Relaxed structures: Fm-3m ScSe(100) on F-43m GaP(100)

2 cells of ScSe(100) on 2 of GaP(100), with [010] along [001]; the film is strained by −0.4% and −0.4% in the plane and +0.3% along its normal. The learned potential PET-MAD placed the film on the substrate, for up to three pairs of terminations. DFT then relaxed up to 6 Å on each side of the interface, with the rest of the substrate held and the rest of the film rigid, and the same atoms of each slab alone.

The interface (14 Ga, 14 P, 10 Sc and 10 Se atoms), relaxed in r2SCAN+rVV10:
48
Lattice="3.8427 3.8427 0 -3.8427 3.8427 0 0 0 44.8" pbc="T T F"
Ga 1.922 1.923 7.254
P -1.916 3.591 7.385
P 1.925 4.096 7.384
Ga -3.838 3.842 8.831
Ga 0.003 3.841 8.832
P 0.007 1.92 10.217
P -0.002 5.763 10.215
Ga -1.92 1.922 11.564
Ga -1.917 5.763 11.571
P -1.921 3.843 12.925
P 1.921 3.843 12.925
Ga 0 0 14.283
Ga 0 3.843 14.283
P 0 1.921 15.642
P 0 5.764 15.642
Ga -1.921 1.921 17
Ga 1.921 1.921 17
P -1.921 3.843 18.359
P 1.921 3.843 18.359
Ga 0 3.841 19.708
Ga 0 7.684 19.724
P 0 1.933 21.075
P 0 5.75 21.075
Ga -1.921 5.761 22.444
Ga 1.921 5.761 22.444
P -2.167 3.84 23.836
P 2.168 3.84 23.836
Ga 0 3.84 24.42
Se 0.001 1.897 26.5
Se 0.001 5.786 26.5
Sc -1.941 3.842 26.586
Sc 1.943 3.842 26.585
Sc 0.002 1.95 29.204
Sc 0.002 5.734 29.204
Se -1.941 3.843 29.3
Se 1.944 3.842 29.3
Se 0.002 1.923 32.002
Sc -1.919 3.844 32.002
Sc 1.924 3.844 32.002
Se 0.002 5.766 32.002
Se -1.922 3.835 34.653
Se 1.921 3.835 34.653
Sc 0.001 1.913 34.798
Sc 0.001 5.755 34.798
Sc -1.921 3.834 37.222
Sc 1.921 3.835 37.222
Se 0 1.913 37.584
Se 0 5.756 37.584

The strained slab of Fm-3m ScSe(100) alone (10 Sc and 10 Se atoms), relaxed in r2SCAN+rVV10:
20
Lattice="3.8427 3.8427 0 -3.8427 3.8427 0 0 0 25.6" pbc="T T F"
Se 0.01 1.929 7.104
Se 0.01 5.772 7.104
Sc -1.911 3.851 7.564
Sc 1.931 3.851 7.564
Sc 0.01 1.931 9.909
Sc 0.01 5.774 9.909
Se -1.911 3.852 10.155
Se 1.931 3.852 10.155
Se 0.011 1.936 12.805
Sc -1.911 3.857 12.805
Sc 1.932 3.857 12.805
Se 0.011 5.779 12.805
Se -1.913 3.848 15.455
Se 1.929 3.848 15.455
Sc 0.01 1.926 15.6
Sc 0.01 5.769 15.6
Sc -1.913 3.848 18.024
Sc 1.93 3.848 18.024
Se 0.009 1.926 18.387
Se 0.009 5.769 18.387

The interface (14 Ga, 14 P, 10 Sc and 10 Se atoms), relaxed in r2SCAN+rVV10:
48
Lattice="3.8427 3.8427 0 -3.8427 3.8427 0 0 0 46.08" pbc="T T F"
P -1.919 3.831 6.735
Ga -3.376 3.841 8.428
Ga -0.467 3.842 8.432
P 0.002 1.92 9.709
P 0 5.765 9.709
Ga 1.923 1.947 11.09
Ga 1.922 5.737 11.088
P -1.922 3.842 12.432
P 1.921 3.842 12.459
Ga 0 0 13.798
Ga 0 3.843 13.798
P 0 1.921 15.157
P 0 5.764 15.157
Ga -1.921 1.921 16.515
Ga 1.921 1.921 16.515
P -1.921 3.843 17.874
P 1.921 3.843 17.874
Ga 0 0 19.233
Ga 0 3.843 19.233
P -0.018 1.913 20.587
P 0.012 5.768 20.588
Ga -1.927 5.741 21.915
Ga 1.919 5.756 21.987
P 1.821 3.779 23.302
P -1.822 3.861 23.35
Ga -0.022 0.3 24.376
Ga 0.033 4.114 24.941
P -0.336 1.886 25.978
Sc 1.181 5.446 27.27
Se 2.74 3.431 28.312
Sc 0.688 1.655 28.358
Se -1.142 3.689 28.39
Sc 2.656 3.534 31.046
Se 0.711 1.642 31.103
Sc -1.203 3.583 31.074
Se 0.744 5.475 31.053
Sc 0.739 1.636 33.82
Se -1.183 3.558 33.82
Se 2.66 3.558 33.82
Sc 0.739 5.479 33.82
Se 0.736 1.627 36.471
Se 0.736 5.469 36.471
Sc -1.183 3.547 36.616
Sc 2.659 3.547 36.616
Sc 0.737 1.626 39.04
Sc 0.737 5.469 39.04
Se -1.185 3.547 39.402
Se 2.658 3.547 39.402
